Relaxed structures from a DFT study of anatase TiO2 with 3 Sc for Ti and 1 interstitial Sc in 12 formula units; lowest arrangement found, stress-free

They can include metastable forms, forms that only their symmetry keeps from distorting, and reference structures, such as a clean host or a free molecule. Many lattices were held, and may come from another functional. Learned potentials proposed many of the starting structures, and made any amorphous part.

A crystal, started in the anatase structure (24 O, 4 Sc and 9 Ti atoms), loosely relaxed in PBEsol with the lattice free:
37
Lattice="7.7041 -0.0215 -0.0345 1.8886 5.9252 4.7756 1.9207 -5.9407 4.7805" pbc="T T T"
Ti 3.988 0.014 0.052
O 7.746 0.091 1.931
O 3.905 0.029 2.075
Sc 7.724 -1.952 2.286
Ti 3.951 1.87 2.314
Ti 7.618 1.93 2.343
Ti 3.926 -1.896 2.45
O 1.967 1.973 2.667
O 5.807 2.022 2.678
O 2.035 -1.965 2.85
O 5.76 -1.893 2.912
O 7.812 1.998 4.239
O 3.804 1.99 4.305
O 7.738 -1.979 4.464
O 3.895 -1.937 4.524
Ti 2.048 -2.003 4.736
Ti 5.951 -1.925 4.847
Ti 1.974 1.699 4.754
Sc 5.804 2.049 4.796
Ti 2.071 -5.75 4.865
O 1.95 4.141 4.917
O 9.623 -0.085 5.043
O 9.632 -3.891 5.129
O 5.852 -3.931 5.22
O 5.873 -0.009 5.326
O 5.816 4.069 5.293
O 9.595 2.013 6.527
O 9.807 -2.01 6.802
O 5.718 -1.996 6.863
O 5.843 2.067 6.906
Sc 9.55 0.1 7.163
Ti 5.865 0.271 7.198
O 3.92 0.053 7.59
Sc 3.928 -1.973 7.701
O 7.636 -0.045 7.666
O 9.612 0.098 9.24
O 5.787 0.153 9.246

A crystal, started in the anatase structure (24 O, 4 Sc and 9 Ti atoms), loosely relaxed in PBEsol with the lattice free:
37
Lattice="7.8551 0.0011 -0.0056 1.9611 5.8051 4.7862 1.9594 -5.8076 4.7902" pbc="T T T"
Sc 7.86 0.029 0.036
O 3.871 0.056 1.846
O 7.861 0.009 2.165
Sc 3.902 -1.917 2.298
Ti 7.879 -1.93 2.424
Ti 7.942 1.816 2.436
Ti 3.763 1.85 2.367
O 5.877 2.01 2.65
O 1.954 1.929 2.71
O 5.969 -1.9 2.83
O 1.878 -1.924 2.929
O 3.975 1.851 4.241
O 7.769 1.911 4.34
O 3.938 -1.929 4.422
Ti 5.869 -5.662 4.699
Ti 5.827 -1.857 4.676
O 7.821 -1.928 4.71
Ti 5.878 1.992 4.701
Ti 2.137 -1.931 4.792
Sc 9.812 1.919 4.824
O 5.835 3.85 4.948
O 5.845 -3.833 5.112
O 5.84 -0.021 5.142
O 9.843 -3.781 5.289
O 9.843 -0.076 5.289
O 9.885 3.877 5.376
Sc 7.854 -1.92 6.75
O 5.843 1.911 6.658
O 5.846 -1.937 6.786
O 9.832 -1.926 6.907
O 9.812 1.944 6.955
Ti 5.729 0.121 7.136
Ti 9.915 0.13 7.226
O 7.833 -0.045 7.443
O 3.917 0.029 7.501
O 5.94 0.088 9.034
O 9.726 0.035 9.127

A crystal, started in the anatase structure (24 O, 4 Sc and 9 Ti atoms), loosely relaxed in PBEsol with the lattice free:
37
Lattice="7.712 0.0012 -0.0083 1.9239 5.875 4.742 1.9219 -5.9487 4.8316" pbc="T T T"
Ti 3.846 -0.007 0.027
O 7.682 -0.054 2.045
O 3.883 -0.01 2.032
Ti 3.959 -1.849 2.348
Sc 7.714 1.987 2.316
Ti 7.638 -1.827 2.424
Ti 3.892 1.912 2.447
O 1.938 -1.953 2.714
O 5.789 -2.02 2.711
O 2.009 1.967 2.858
O 5.731 1.951 2.892
O 7.799 -1.995 4.332
O 3.785 -1.941 4.321
O 3.865 1.866 4.506
O 7.714 1.94 4.471
Sc 5.784 -2.098 4.807
Ti 1.951 -1.794 4.834
Ti 2.003 1.927 4.759
Ti 5.914 1.9 4.821
Sc 1.96 5.689 4.769
O 9.665 -3.955 4.958
O 9.583 0.016 5.162
O 5.814 3.907 5.187
O 5.809 -4.095 5.325
O 5.854 -0.013 5.276
O 9.65 3.746 5.255
O 9.628 -1.946 6.703
O 5.701 1.97 6.836
O 5.819 -2.082 6.915
O 9.772 1.841 6.881
Ti 5.851 -0.276 7.132
Ti 9.509 -0.107 7.197
O 3.89 -0.084 7.481
O 7.702 -0.015 7.51
Sc 3.899 1.926 7.678
O 9.572 -0.16 9.085
O 5.883 -0.134 9.126

A crystal, started in the anatase structure (24 O, 4 Sc and 9 Ti atoms), relaxed in PBEsol with the lattice free:
37
Lattice="7.7063 0.0007 -0.0189 1.9154 5.918 4.777 1.9144 -5.9323 4.795" pbc="T T T"
O 3.837 0.02 1.909
O 7.751 0.012 1.999
Ti 3.736 1.943 2.328
Sc 3.88 -2.023 2.376
Ti 7.688 -1.849 2.378
Ti 7.629 1.888 2.445
O 5.803 1.926 2.617
O 1.943 1.932 2.715
O 1.879 -1.9 2.939
O 5.877 -1.944 2.853
Sc 7.686 -4.008 4.281
O 3.928 1.926 4.263
O 7.658 1.908 4.326
O 3.87 -2.056 4.504
O 7.721 -2.004 4.498
Ti 5.756 1.93 4.748
Ti 2.066 -1.944 4.805
Ti 5.74 -1.843 4.849
Ti 5.73 5.704 4.833
Ti 2.065 5.784 4.811
Sc 1.966 1.921 4.878
O 5.768 -0.033 5.043
O 5.771 3.895 5.025
O 5.879 -3.989 5.087
O 9.537 -3.987 5.109
O 9.694 -0.11 5.328
O 9.687 3.959 5.258
O 5.738 1.94 6.612
O 5.756 -2.065 6.711
O 9.658 -2.109 6.828
O 9.672 2.027 7.038
Ti 9.621 -0.337 7.192
Sc 5.796 -0.012 7.159
O 7.811 -0.051 7.639
O 3.779 -0.096 7.708
O 9.643 -0.092 9.289
O 5.784 -0.028 9.275

A crystal, started in the anatase structure (24 O, 4 Sc and 9 Ti atoms), relaxed in r2SCAN+rVV10 with the lattice free:
37
Lattice="7.7195 0.0007 -0.0201 1.9179 5.9267 4.7709 1.9169 -5.9354 4.7819" pbc="T T T"
O 3.844 0.017 1.911
O 7.763 0.013 2.005
Ti 3.741 1.944 2.322
Sc 3.887 -2.031 2.368
Ti 7.704 -1.838 2.378
Ti 7.651 1.903 2.437
O 5.815 1.931 2.598
O 1.943 1.935 2.702
O 5.891 -1.956 2.84
O 1.879 -1.911 2.927
Sc 7.699 -4.005 4.289
O 3.932 1.932 4.256
O 7.668 1.919 4.318
O 3.875 -2.055 4.497
O 7.735 -1.998 4.497
Ti 5.761 1.936 4.73
Ti 2.071 -1.936 4.798
Ti 5.744 -1.839 4.836
Ti 5.737 5.712 4.825
Ti 2.072 5.793 4.804
Sc 1.965 1.928 4.873
O 5.773 -0.03 5.022
O 5.776 3.903 5.009
O 5.878 -3.992 5.068
O 9.561 -3.99 5.096
O 9.712 -0.106 5.304
O 9.707 3.968 5.255
O 5.746 1.942 6.596
O 5.764 -2.065 6.698
O 9.675 -2.097 6.812
O 9.687 2.006 7.035
Sc 5.805 -0.009 7.143
Ti 9.635 -0.313 7.176
O 7.822 -0.056 7.618
O 3.786 -0.101 7.692
O 9.657 -0.084 9.277
O 5.792 -0.018 9.263

A crystal, started in the anatase structure (24 O, 4 Sc and 9 Ti atoms), relaxed in LDA with the lattice free:
37
Lattice="7.6444 0.0001 -0.0209 1.8983 5.862 4.74 1.8981 -5.8641 4.7425" pbc="T T T"
O 3.81 0.015 1.904
O 7.681 0.02 1.998
Sc 3.848 -2.014 2.349
Ti 3.726 1.918 2.316
Ti 7.638 -1.794 2.359
Ti 7.595 1.91 2.425
O 5.749 1.916 2.595
O 1.916 1.916 2.688
O 5.836 -1.961 2.824
O 1.858 -1.913 2.895
Sc 7.623 -3.949 4.246
O 3.886 1.915 4.232
O 7.595 1.913 4.291
O 3.836 -2.028 4.455
O 7.665 -1.964 4.457
Ti 5.706 1.916 4.696
Ti 2.042 -1.912 4.769
Ti 5.684 -1.825 4.794
Sc 1.942 1.914 4.832
Ti 2.042 5.741 4.769
Ti 5.683 5.657 4.792
O 5.826 -3.946 5.031
O 5.721 -0.026 4.985
O 5.721 3.858 4.983
O 9.464 -3.947 5.06
O 9.611 -0.094 5.238
O 9.61 3.924 5.23
O 5.708 -2.044 6.647
O 5.687 1.917 6.555
O 9.578 -2.056 6.745
O 9.592 1.927 6.978
Ti 9.539 -0.253 7.104
Sc 5.746 -0.014 7.09
O 3.754 -0.108 7.634
O 7.737 -0.06 7.565
O 9.564 -0.072 9.199
O 5.734 -0.006 9.195
